Relaxed structures from a DFT study of an adlayer of N(CH3)2 on Si-terminated IrSi(011) (axes b < a < c)

They can include metastable forms and reference structures, such as a clean host or a free molecule. Learned potentials proposed many of the starting structures, and made any amorphous part.

A slab (C14H42Ir48N7Si48), relaxed in rev-vdW-DF2 with the first 48 atoms held:
159
Lattice="13.176 0 0 -5.5698 11.9409 0 0 0 25" pbc="T T F"
Si 6.923 2.416 6
Si -0.296 2.818 6
Si 2.237 5.401 6
Si 8.194 5.803 6
Si -2.449 8.386 6
Si 3.507 8.788 6
Si 6.04 11.371 6
Si -1.179 11.774 6
Ir 0.398 0.6 6.788
Ir 4.62 2.107 6.788
Ir 8.888 3.585 6.788
Ir -0.066 5.092 6.788
Ir 4.201 6.571 6.788
Ir 8.423 8.078 6.788
Ir -0.485 9.556 6.788
Ir 3.737 11.063 6.788
Ir 6.696 0.194 7.05
Ir 10.963 1.672 7.05
Ir 2.009 3.179 7.05
Ir 6.277 4.657 7.05
Ir -2.677 6.164 7.05
Ir 1.59 7.643 7.05
Ir 5.812 9.15 7.05
Ir -3.096 10.628 7.05
Si 2.703 0.961 7.837
Si 8.66 1.364 7.837
Si 11.193 3.947 7.837
Si 3.973 4.349 7.837
Si 6.506 6.932 7.837
Si -0.713 7.334 7.837
Si 1.82 9.917 7.837
Si 7.777 10.319 7.837
Si 12.434 0.724 8.916
Si 5.215 1.126 8.916
Si 7.747 3.709 8.916
Si 0.528 4.111 8.916
Si 3.061 6.694 8.916
Si 9.018 7.096 8.916
Si -1.625 9.68 8.916
Si 4.331 10.082 8.916
Ir 10.131 0.415 9.704
Ir 1.222 1.894 9.704
Ir 5.444 3.401 9.704
Ir 9.712 4.879 9.704
Ir 0.758 6.386 9.704
Ir 5.025 7.864 9.704
Ir -3.929 9.371 9.704
Ir 0.339 10.849 9.704
Ir 7.508 1.5 9.885
Ir -1.369 2.967 9.88
Ir 2.824 4.488 9.887
Ir 7.12 5.949 9.875
Ir -1.862 7.469 9.889
Ir 2.425 8.935 9.883
Ir 6.632 10.46 9.896
Ir -2.255 11.918 9.894
Si 3.497 2.27 10.703
Si 9.514 2.639 10.689
Si -1.19 5.253 10.725
Si 4.817 5.625 10.684
Si 7.323 8.24 10.697
Si 0.12 8.618 10.71
Si 2.614 11.229 10.709
Si -4.541 11.593 10.727
Si 0.127 2.074 11.93
Si 6.07 2.46 11.925
Si 8.636 5.053 11.919
Si 1.376 5.461 11.924
Si 3.888 8.063 11.875
Si -3.298 8.464 11.934
Si -0.759 11.031 11.946
Si 5.201 11.439 11.921
Ir 6.846 0.239 12.522
Ir 10.961 1.835 12.478
Ir 2.142 3.234 12.496
Ir 6.281 4.792 12.452
Ir -2.52 6.233 12.529
Ir 1.577 7.794 12.473
Ir 5.953 9.186 12.497
Ir -3.107 10.789 12.557
Ir 4.156 1.303 12.717
Ir 8.343 2.805 12.686
Ir -0.537 4.275 12.743
Ir 3.655 5.79 12.718
Ir 7.986 7.245 12.701
Ir -1.028 8.794 12.737
Ir 3.287 10.248 12.701
Ir 7.454 11.776 12.724
Si 5.657 6.955 13.343
Si 9.069 0.607 13.592
Si 1.86 1.012 13.622
Si 4.342 3.579 13.614
Si 10.314 3.955 13.612
Si -0.311 6.57 13.622
Si 8.151 9.57 13.607
Si 0.994 9.926 13.612
H 7.998 4.624 15.125
H 5.679 11.502 15.087
H 0.983 3.111 15.244
H 1.614 5.192 15.186
N 9.388 0.525 15.305
N 4.603 3.593 15.335
N 10.049 4.179 15.32
N 0.035 6.573 15.331
H -2.894 9.134 15.328
N 8.199 9.315 15.338
N 1.769 1.179 15.352
H 4.997 1.534 15.406
N 1.019 10.005 15.352
H 2.761 8.835 15.481
H -0.76 11.105 15.469
H 4.34 5.67 15.564
H 6.106 9.284 15.572
H -1.134 8.275 15.665
H -3.04 11.213 15.72
C 10.662 0.095 15.849
H 7.663 1.626 15.757
H -1.107 3.844 15.757
C 8.805 4.685 15.871
C 1.098 5.803 15.94
C -3.753 8.831 15.943
C 1.243 2.357 15.999
H 9.437 7.725 16.011
C 4.926 2.397 16.084
C 7.015 8.969 16.102
C 2.187 9.554 16.088
C 0.075 10.792 16.115
H 11.267 0.957 16.197
C 4.6 4.784 16.16
H 8.906 5.743 16.187
C -0.638 7.479 16.235
C 2.048 0.092 16.262
C 8.559 1.232 16.256
C 11.134 4.096 16.274
H 6.943 7.874 16.279
H 2.86 10.39 16.349
H 1.846 6.475 16.404
H 0.539 11.7 16.54
H 0.335 2.112 16.586
H 5.894 2.518 16.608
H 5.591 4.95 16.628
H 9.105 2.08 16.707
H 1.983 2.803 16.695
H 0.715 5.132 16.735
H 4.94 11.358 16.711
H -4.445 11.643 16.735
H 8.499 4.104 16.762
H -1.898 5.051 16.81
H 4.16 2.182 16.854
H -1.402 6.966 16.853
H 0.085 7.947 16.922
H 10.939 3.315 17.037
H 3.855 4.694 16.975
H 1.883 9.051 17.026
H -3.623 9.239 16.964
H -0.343 10.207 16.958
H 2.731 0.427 17.067
H 8.239 0.566 17.082
H 7.039 9.467 17.09

A slab (C14H42Ir48N7Si48), relaxed in rev-vdW-DF2 with the first 48 atoms held:
159
Lattice="13.176 0 0 -5.5698 11.9409 0 0 0 25" pbc="T T F"
Si 6.923 2.416 6
Si -0.296 2.818 6
Si 2.237 5.401 6
Si 8.194 5.803 6
Si -2.449 8.386 6
Si 3.507 8.788 6
Si 6.04 11.371 6
Si -1.179 11.774 6
Ir 0.398 0.6 6.788
Ir 4.62 2.107 6.788
Ir 8.888 3.585 6.788
Ir -0.066 5.092 6.788
Ir 4.201 6.571 6.788
Ir 8.423 8.078 6.788
Ir -0.485 9.556 6.788
Ir 3.737 11.063 6.788
Ir 6.696 0.194 7.05
Ir 10.963 1.672 7.05
Ir 2.009 3.179 7.05
Ir 6.277 4.657 7.05
Ir -2.677 6.164 7.05
Ir 1.59 7.643 7.05
Ir 5.812 9.15 7.05
Ir -3.096 10.628 7.05
Si 2.703 0.961 7.837
Si 8.66 1.364 7.837
Si 11.193 3.947 7.837
Si 3.973 4.349 7.837
Si 6.506 6.932 7.837
Si -0.713 7.334 7.837
Si 1.82 9.917 7.837
Si 7.777 10.319 7.837
Si 12.434 0.724 8.916
Si 5.215 1.126 8.916
Si 7.747 3.709 8.916
Si 0.528 4.111 8.916
Si 3.061 6.694 8.916
Si 9.018 7.096 8.916
Si -1.625 9.68 8.916
Si 4.331 10.082 8.916
Ir 10.131 0.415 9.704
Ir 1.222 1.894 9.704
Ir 5.444 3.401 9.704
Ir 9.712 4.879 9.704
Ir 0.758 6.386 9.704
Ir 5.025 7.864 9.704
Ir -3.929 9.371 9.704
Ir 0.339 10.849 9.704
Ir 7.511 1.505 9.872
Ir -1.371 2.966 9.895
Ir 2.82 4.486 9.88
Ir 7.117 5.947 9.876
Ir -1.862 7.472 9.893
Ir 2.432 8.936 9.905
Ir 6.627 10.449 9.878
Ir -2.258 11.919 9.883
Si 3.494 2.274 10.704
Si 9.504 2.651 10.702
Si -1.19 5.259 10.714
Si 4.815 5.628 10.695
Si 7.315 8.229 10.699
Si 0.136 8.603 10.729
Si 2.625 11.226 10.68
Si -4.556 11.597 10.7
Si 0.13 2.075 11.934
Si 6.064 2.486 11.919
Si 8.622 5.047 11.926
Si 1.38 5.483 11.934
Si 3.921 8.037 11.935
Si -3.299 8.436 11.937
Si -0.778 11.016 11.923
Si 5.225 11.404 11.876
Ir 6.819 0.246 12.444
Ir 10.949 1.814 12.502
Ir 2.158 3.242 12.51
Ir 6.266 4.813 12.472
Ir -2.541 6.203 12.529
Ir 1.579 7.814 12.549
Ir 5.961 9.188 12.473
Ir -3.115 10.767 12.486
Ir 4.153 1.28 12.698
Ir 8.333 2.826 12.716
Ir -0.519 4.283 12.717
Ir 3.65 5.801 12.704
Ir 7.962 7.243 12.711
Ir -1.034 8.784 12.741
Ir 3.273 10.247 12.71
Ir 7.463 11.776 12.708
Si 9.048 0.591 13.362
Si 1.861 0.975 13.601
Si 4.366 3.581 13.595
Si 10.362 3.967 13.618
Si -0.354 6.569 13.644
Si 5.663 6.925 13.594
Si 8.13 9.551 13.6
Si 0.955 9.983 13.61
H 5.66 0.289 15.155
H 6.481 2.507 15.156
H 3.628 7.933 15.178
N 1.749 1.074 15.336
H 0.035 2.289 15.308
N 4.641 3.522 15.316
H 0.753 4.614 15.309
N 5.522 7.076 15.319
H -3.228 8.283 15.287
N 8.271 9.53 15.333
N 0.899 10.293 15.338
N 10.294 3.93 15.363
N -0.169 6.492 15.376
H 10.746 1.878 15.525
H 9.78 5.956 15.518
H 7.457 6.351 15.641
H 6.629 10.821 15.582
H -2.152 11.777 15.631
H 2.959 4.718 15.691
H -0.873 8.438 15.77
C 0.703 11.635 15.846
C 5.887 3.06 15.899
C 4.434 7.815 15.913
H 1.763 8.459 15.895
H 7.238 0.232 15.981
C 0.782 1.908 16.02
C 0.282 5.286 16.04
C -3.766 8.931 15.993
C 10.329 2.697 16.129
C 9.8 5.047 16.137
C 2.835 0.597 16.171
C 3.815 4.285 16.228
C 6.63 6.804 16.205
H 4.753 8.824 16.241
C 7.447 10.376 16.172
H 6.503 3.907 16.259
C -0.732 7.475 16.283
C 1.686 9.492 16.257
H -3.053 9.691 16.368
H 2.707 9.907 16.38
H 3.523 1.415 16.461
H 9.318 2.398 16.476
H 1.268 2.77 16.512
H -0.551 4.734 16.517
H 8.775 4.85 16.511
H -5.142 11.196 16.619
H 4.383 5.114 16.685
H -1.704 7.146 16.691
H 7.004 7.726 16.682
H 0.248 1.336 16.805
H 5.693 2.394 16.762
H 1.02 5.537 16.827
H 4.021 7.287 16.796
H 0.201 11.594 16.832
H 9.093 8.315 16.857
H 10.966 2.826 17.025
H 3.429 3.647 17.048
H 10.44 5.229 17.022
H 6.333 6.106 17.013
H 6.997 9.794 17.001
H 2.439 0.138 17.097
H -0.055 7.629 17.14
H 1.21 9.485 17.254

A slab (C16H48Ir48N8Si48), relaxed in rev-vdW-DF2 with the first 48 atoms held:
168
Lattice="13.176 0 0 -5.5698 11.9409 0 0 0 25" pbc="T T F"
Si 6.923 2.416 6
Si -0.296 2.818 6
Si 2.237 5.401 6
Si 8.194 5.803 6
Si -2.449 8.386 6
Si 3.507 8.788 6
Si 6.04 11.371 6
Si -1.179 11.774 6
Ir 0.398 0.6 6.788
Ir 4.62 2.107 6.788
Ir 8.888 3.585 6.788
Ir -0.066 5.092 6.788
Ir 4.201 6.571 6.788
Ir 8.423 8.078 6.788
Ir -0.485 9.556 6.788
Ir 3.737 11.063 6.788
Ir 6.696 0.194 7.05
Ir 10.963 1.672 7.05
Ir 2.009 3.179 7.05
Ir 6.277 4.657 7.05
Ir -2.677 6.164 7.05
Ir 1.59 7.643 7.05
Ir 5.812 9.15 7.05
Ir -3.096 10.628 7.05
Si 2.703 0.961 7.837
Si 8.66 1.364 7.837
Si 11.193 3.947 7.837
Si 3.973 4.349 7.837
Si 6.506 6.932 7.837
Si -0.713 7.334 7.837
Si 1.82 9.917 7.837
Si 7.777 10.319 7.837
Si 12.434 0.724 8.916
Si 5.215 1.126 8.916
Si 7.747 3.709 8.916
Si 0.528 4.111 8.916
Si 3.061 6.694 8.916
Si 9.018 7.096 8.916
Si -1.625 9.68 8.916
Si 4.331 10.082 8.916
Ir 10.131 0.415 9.704
Ir 1.222 1.894 9.704
Ir 5.444 3.401 9.704
Ir 9.712 4.879 9.704
Ir 0.758 6.386 9.704
Ir 5.025 7.864 9.704
Ir -3.929 9.371 9.704
Ir 0.339 10.849 9.704
Ir 7.505 1.494 9.881
Ir -1.37 2.964 9.883
Ir 2.818 4.479 9.881
Ir 7.119 5.95 9.883
Ir -1.868 7.464 9.881
Ir 2.433 8.935 9.883
Ir 6.621 10.449 9.881
Ir -2.254 11.92 9.883
Si 3.501 2.267 10.703
Si 9.501 2.644 10.683
Si -1.185 5.252 10.703
Si 4.815 5.629 10.683
Si 7.304 8.238 10.703
Si 0.128 8.615 10.683
Si 2.618 11.223 10.703
Si -4.558 11.6 10.683
Si 0.115 2.062 11.934
Si 6.07 2.462 11.924
Si 8.605 5.047 11.934
Si 1.384 5.447 11.923
Si 3.918 8.033 11.934
Si -3.303 8.433 11.924
Si -0.768 11.018 11.934
Si 5.187 11.418 11.924
Ir 6.822 0.219 12.494
Ir 10.944 1.813 12.456
Ir 2.136 3.204 12.495
Ir 6.258 4.799 12.456
Ir -2.551 6.19 12.494
Ir 1.571 7.784 12.456
Ir 5.939 9.175 12.495
Ir -3.115 10.769 12.456
Ir 4.169 1.295 12.712
Ir 8.333 2.805 12.69
Ir -0.518 4.28 12.712
Ir 3.646 5.79 12.69
Ir 7.972 7.265 12.712
Ir -1.04 8.775 12.69
Ir 3.285 10.25 12.712
Ir 7.449 11.76 12.69
Si 8.998 0.598 13.611
Si 1.876 0.948 13.601
Si 4.312 3.584 13.612
Si 10.366 3.933 13.6
Si -0.375 6.569 13.612
Si 5.679 6.918 13.601
Si 8.115 9.554 13.612
Si 0.993 9.904 13.6
N 9.036 0.691 15.348
N 1.956 0.912 15.341
H 7.884 2.451 15.345
N 4.349 3.675 15.349
N 10.446 3.897 15.34
H 3.197 5.437 15.346
N -0.337 6.661 15.349
N 5.76 6.882 15.341
H -1.489 8.422 15.346
N 8.152 9.646 15.349
N 1.073 9.867 15.34
H 7 11.407 15.346
H 11.599 2.141 15.354
H 6.912 5.127 15.354
H 2.226 8.111 15.354
H -2.461 11.097 15.354
H 5.428 1.907 15.602
H 0.918 2.709 15.576
H 0.743 4.893 15.601
H 9.407 5.694 15.575
H 9.232 7.878 15.602
H 4.721 8.679 15.576
H 4.546 10.864 15.601
H 0.034 11.664 15.575
C 8.241 1.679 16.048
C 11.26 2.927 16.046
C 3.555 4.665 16.049
C 6.574 5.912 16.046
C -1.131 7.65 16.048
C 1.888 8.898 16.046
C 7.358 10.635 16.049
C -2.799 11.883 16.046
C 1.32 1.89 16.188
C 5.018 2.728 16.206
C 9.809 4.874 16.188
C 0.331 5.713 16.205
C 5.123 7.86 16.188
C 8.821 8.699 16.206
C 0.436 10.845 16.188
C 4.135 11.684 16.205
H 3.657 0.419 16.495
H 7.361 1.219 16.527
H -1.029 3.404 16.495
H 2.675 4.205 16.528
H 7.461 6.389 16.495
H -2.012 7.189 16.527
H 2.774 9.375 16.495
H 6.477 10.175 16.528
H 10.537 0.214 16.765
H 0.485 1.448 16.769
H 8.82 2.179 16.843
H 5.851 3.199 16.765
H 8.974 4.432 16.769
H 4.134 5.165 16.843
H 1.164 6.184 16.765
H 4.288 7.418 16.769
H -0.552 8.149 16.843
H -3.522 9.17 16.765
H -0.399 10.402 16.769
H 7.937 11.135 16.844
H 2.034 2.314 16.917
H 10.7 2.453 16.871
H 10.523 5.299 16.917
H 6.014 5.438 16.871
H 5.837 8.284 16.917
H 1.328 8.423 16.871
H 1.15 11.269 16.917
H -3.359 11.409 16.871
H 4.325 2.303 16.956
H -0.362 5.287 16.954
H 8.128 8.273 16.956
H 3.441 11.257 16.954

A slab (C16H48Ir48N8Si48), relaxed in rev-vdW-DF2 with the first 48 atoms held:
168
Lattice="13.176 0 0 -5.5698 11.9409 0 0 0 25" pbc="T T F"
Si 6.923 2.416 6
Si -0.296 2.818 6
Si 2.237 5.401 6
Si 8.194 5.803 6
Si -2.449 8.386 6
Si 3.507 8.788 6
Si 6.04 11.371 6
Si -1.179 11.774 6
Ir 0.398 0.6 6.788
Ir 4.62 2.107 6.788
Ir 8.888 3.585 6.788
Ir -0.066 5.092 6.788
Ir 4.201 6.571 6.788
Ir 8.423 8.078 6.788
Ir -0.485 9.556 6.788
Ir 3.737 11.063 6.788
Ir 6.696 0.194 7.05
Ir 10.963 1.672 7.05
Ir 2.009 3.179 7.05
Ir 6.277 4.657 7.05
Ir -2.677 6.164 7.05
Ir 1.59 7.643 7.05
Ir 5.812 9.15 7.05
Ir -3.096 10.628 7.05
Si 2.703 0.961 7.837
Si 8.66 1.364 7.837
Si 11.193 3.947 7.837
Si 3.973 4.349 7.837
Si 6.506 6.932 7.837
Si -0.713 7.334 7.837
Si 1.82 9.917 7.837
Si 7.777 10.319 7.837
Si 12.434 0.724 8.916
Si 5.215 1.126 8.916
Si 7.747 3.709 8.916
Si 0.528 4.111 8.916
Si 3.061 6.694 8.916
Si 9.018 7.096 8.916
Si -1.625 9.68 8.916
Si 4.331 10.082 8.916
Ir 10.131 0.415 9.704
Ir 1.222 1.894 9.704
Ir 5.444 3.401 9.704
Ir 9.712 4.879 9.704
Ir 0.758 6.386 9.704
Ir 5.025 7.864 9.704
Ir -3.929 9.371 9.704
Ir 0.339 10.849 9.704
Ir 7.515 1.509 9.89
Ir -1.367 2.97 9.889
Ir 2.829 4.494 9.89
Ir 7.122 5.955 9.89
Ir -1.857 7.479 9.89
Ir 2.436 8.941 9.889
Ir 6.632 10.465 9.89
Ir -2.251 11.926 9.889
Si 3.497 2.278 10.71
Si 9.519 2.639 10.711
Si -1.19 5.264 10.71
Si 4.832 5.624 10.711
Si 7.3 8.249 10.71
Si 0.146 8.609 10.711
Si 2.613 11.234 10.71
Si -4.54 11.594 10.711
Si 0.145 2.083 11.93
Si 6.079 2.499 11.928
Si 8.634 5.068 11.93
Si 1.393 5.484 11.928
Si 3.948 8.053 11.93
Si -3.294 8.47 11.928
Si -0.739 11.039 11.93
Si 5.196 11.455 11.928
Ir 6.847 0.274 12.508
Ir 10.978 1.838 12.505
Ir 2.161 3.259 12.508
Ir 6.292 4.824 12.505
Ir -2.526 6.245 12.508
Ir 1.606 7.809 12.505
Ir 5.964 9.23 12.508
Ir -3.081 10.794 12.505
Ir 4.163 1.298 12.713
Ir 8.356 2.825 12.718
Ir -0.524 4.284 12.713
Ir 3.67 5.81 12.718
Ir 7.966 7.269 12.712
Ir -1.017 8.795 12.718
Ir 3.279 10.254 12.712
Ir 7.473 11.781 12.718
Si 9.061 0.6 13.598
Si 1.853 0.995 13.6
Si 4.375 3.585 13.598
Si 10.342 3.981 13.599
Si -0.312 6.571 13.598
Si 5.656 6.966 13.599
Si 8.178 9.556 13.598
Si 0.97 9.951 13.599
H -0.307 1.842 15.246
H 6.082 1.974 15.206
H 8.183 4.827 15.246
H 1.396 4.958 15.206
H 3.497 7.812 15.245
H -3.291 7.943 15.206
H -1.189 10.798 15.246
H 5.199 10.929 15.206
N 9.373 0.555 15.312
N 1.704 1.246 15.318
N 4.688 3.541 15.312
N 10.194 4.23 15.318
N 0.001 6.525 15.312
N 5.507 7.216 15.318
N 8.49 9.51 15.313
N 0.821 10.201 15.318
H 3.753 0.986 15.602
H 8.28 2.301 15.63
H -0.933 3.97 15.601
H 3.595 5.287 15.631
H 7.556 6.955 15.601
H -1.092 8.271 15.63
H 2.87 9.94 15.601
H 7.398 11.257 15.632
C 5.701 2.714 15.926
C 1.014 5.699 15.925
C -3.673 8.684 15.925
C 4.817 11.67 15.925
C 0.535 1.806 15.953
C 9.025 4.791 15.953
C 4.339 7.776 15.953
C -0.347 10.762 15.953
C 2.843 1.131 16.195
C 8.802 1.53 16.208
C -1.843 4.114 16.195
C 4.117 4.516 16.208
C 6.647 7.1 16.195
C -0.57 7.5 16.208
C 1.96 10.085 16.195
C 7.92 10.486 16.209
H 11.23 0.351 16.277
H 0.744 2.831 16.311
H 6.544 3.336 16.278
H 9.234 5.816 16.31
H 1.857 6.321 16.277
H 4.548 8.802 16.309
H -2.829 9.306 16.276
H -0.138 11.787 16.311
H 0.227 1.211 16.836
H 2.966 2.043 16.805
H 9.587 2.019 16.812
H 5.304 2.173 16.808
H 8.717 4.196 16.836
H -1.721 5.027 16.804
H 4.902 5.004 16.812
H 0.618 5.158 16.808
H 4.031 7.182 16.836
H 0.215 7.989 16.812
H 6.769 8.013 16.804
H 9.108 8.144 16.808
H -0.656 10.167 16.835
H -4.47 10.974 16.812
H 2.083 10.998 16.804
H 4.422 11.129 16.808
H 2.742 0.275 16.895
H 8.078 1.071 16.913
H 11.232 3.258 16.894
H 3.393 4.057 16.913
H 6.545 6.244 16.894
H -1.294 7.042 16.913
H 1.859 9.229 16.894
H 7.197 10.027 16.915

A slab (C16H48Ir48N8Si48), relaxed in rev-vdW-DF2 with the first 48 atoms held:
168
Lattice="13.176 0 0 -5.5698 11.9409 0 0 0 25" pbc="T T F"
Si 6.923 2.416 6
Si -0.296 2.818 6
Si 2.237 5.401 6
Si 8.194 5.803 6
Si -2.449 8.386 6
Si 3.507 8.788 6
Si 6.04 11.371 6
Si -1.179 11.774 6
Ir 0.398 0.6 6.788
Ir 4.62 2.107 6.788
Ir 8.888 3.585 6.788
Ir -0.066 5.092 6.788
Ir 4.201 6.571 6.788
Ir 8.423 8.078 6.788
Ir -0.485 9.556 6.788
Ir 3.737 11.063 6.788
Ir 6.696 0.194 7.05
Ir 10.963 1.672 7.05
Ir 2.009 3.179 7.05
Ir 6.277 4.657 7.05
Ir -2.677 6.164 7.05
Ir 1.59 7.643 7.05
Ir 5.812 9.15 7.05
Ir -3.096 10.628 7.05
Si 2.703 0.961 7.837
Si 8.66 1.364 7.837
Si 11.193 3.947 7.837
Si 3.973 4.349 7.837
Si 6.506 6.932 7.837
Si -0.713 7.334 7.837
Si 1.82 9.917 7.837
Si 7.777 10.319 7.837
Si 12.434 0.724 8.916
Si 5.215 1.126 8.916
Si 7.747 3.709 8.916
Si 0.528 4.111 8.916
Si 3.061 6.694 8.916
Si 9.018 7.096 8.916
Si -1.625 9.68 8.916
Si 4.331 10.082 8.916
Ir 10.131 0.415 9.704
Ir 1.222 1.894 9.704
Ir 5.444 3.401 9.704
Ir 9.712 4.879 9.704
Ir 0.758 6.386 9.704
Ir 5.025 7.864 9.704
Ir -3.929 9.371 9.704
Ir 0.339 10.849 9.704
Ir 7.515 1.509 9.89
Ir -1.368 2.97 9.889
Ir 2.829 4.494 9.89
Ir 7.122 5.956 9.89
Ir -1.858 7.479 9.89
Ir 2.436 8.941 9.89
Ir 6.632 10.465 9.889
Ir -2.251 11.926 9.889
Si 3.496 2.279 10.71
Si 9.518 2.639 10.71
Si -1.19 5.264 10.71
Si 4.832 5.625 10.71
Si 7.3 8.249 10.71
Si 0.145 8.61 10.71
Si 2.613 11.234 10.71
Si -4.541 11.595 10.71
Si 0.14 2.086 11.929
Si 6.075 2.502 11.929
Si 8.63 5.071 11.929
Si 1.388 5.487 11.929
Si 3.944 8.056 11.929
Si -3.298 8.472 11.929
Si -0.743 11.041 11.929
Si 5.192 11.457 11.929
Ir 6.843 0.276 12.506
Ir 10.975 1.841 12.505
Ir 2.157 3.261 12.506
Ir 6.288 4.826 12.506
Ir -2.53 6.246 12.506
Ir 1.602 7.812 12.507
Ir 5.96 9.232 12.506
Ir -3.085 10.796 12.506
Ir 4.159 1.301 12.715
Ir 8.352 2.827 12.715
Ir -0.527 4.287 12.715
Ir 3.665 5.812 12.715
Ir 7.962 7.271 12.715
Ir -1.021 8.797 12.714
Ir 3.276 10.257 12.715
Ir 7.468 11.783 12.715
Si 9.055 0.604 13.598
Si 1.847 0.999 13.598
Si 4.368 3.589 13.598
Si 10.337 3.984 13.598
Si -0.318 6.574 13.598
Si 5.65 6.969 13.598
Si 8.172 9.56 13.598
Si 0.963 9.955 13.598
H -0.324 1.855 15.224
H 6.062 1.985 15.224
H 8.167 4.843 15.225
H 1.377 4.97 15.226
H 3.479 7.825 15.225
H -3.31 7.956 15.227
H -1.208 10.809 15.226
H 5.175 10.937 15.229
N 9.354 0.567 15.315
N 1.686 1.256 15.314
N 4.668 3.552 15.314
N 10.176 4.241 15.314
N -0.017 6.538 15.315
N 5.489 7.226 15.314
N 8.472 9.523 15.314
N 0.802 10.211 15.314
H 3.733 0.999 15.614
H 8.26 2.316 15.614
H -0.953 3.984 15.614
H 3.572 5.299 15.614
H 7.536 6.971 15.614
H -1.116 8.284 15.614
H 2.849 9.954 15.614
H 7.373 11.269 15.613
C 0.514 1.821 15.938
C 5.677 2.729 15.938
C 9.005 4.808 15.938
C 0.991 5.715 15.939
C 4.317 7.791 15.938
C -3.696 8.7 15.939
C -0.37 10.776 15.939
C 4.791 11.684 15.941
C 2.819 1.145 16.2
C 8.776 1.548 16.2
C -1.867 4.13 16.2
C 4.09 4.532 16.2
C 6.622 7.116 16.2
C -0.597 7.517 16.2
C 1.935 10.101 16.2
C 7.892 10.503 16.199
H 11.204 0.365 16.293
H 0.722 2.848 16.291
H 6.519 3.352 16.291
H 9.214 5.835 16.291
H 1.833 6.338 16.293
H 4.525 8.818 16.292
H -2.855 9.323 16.294
H -0.162 11.802 16.292
H 0.198 1.231 16.821
H 9.556 2.038 16.809
H 2.936 2.061 16.806
H 5.276 2.193 16.821
H 8.689 4.218 16.822
H -1.75 5.044 16.807
H 4.87 5.025 16.806
H 0.589 5.179 16.822
H 4.001 7.201 16.821
H 0.183 8.011 16.807
H 6.738 8.031 16.807
H 9.077 8.165 16.822
H -0.685 10.185 16.822
H -4.505 10.997 16.806
H 2.053 11.017 16.806
H 4.389 11.152 16.825
H 2.713 0.293 16.903
H 8.044 1.094 16.901
H 11.204 3.276 16.901
H 3.361 4.077 16.903
H 6.518 6.262 16.901
H -1.325 7.061 16.903
H 1.83 9.249 16.903
H 7.163 10.047 16.902
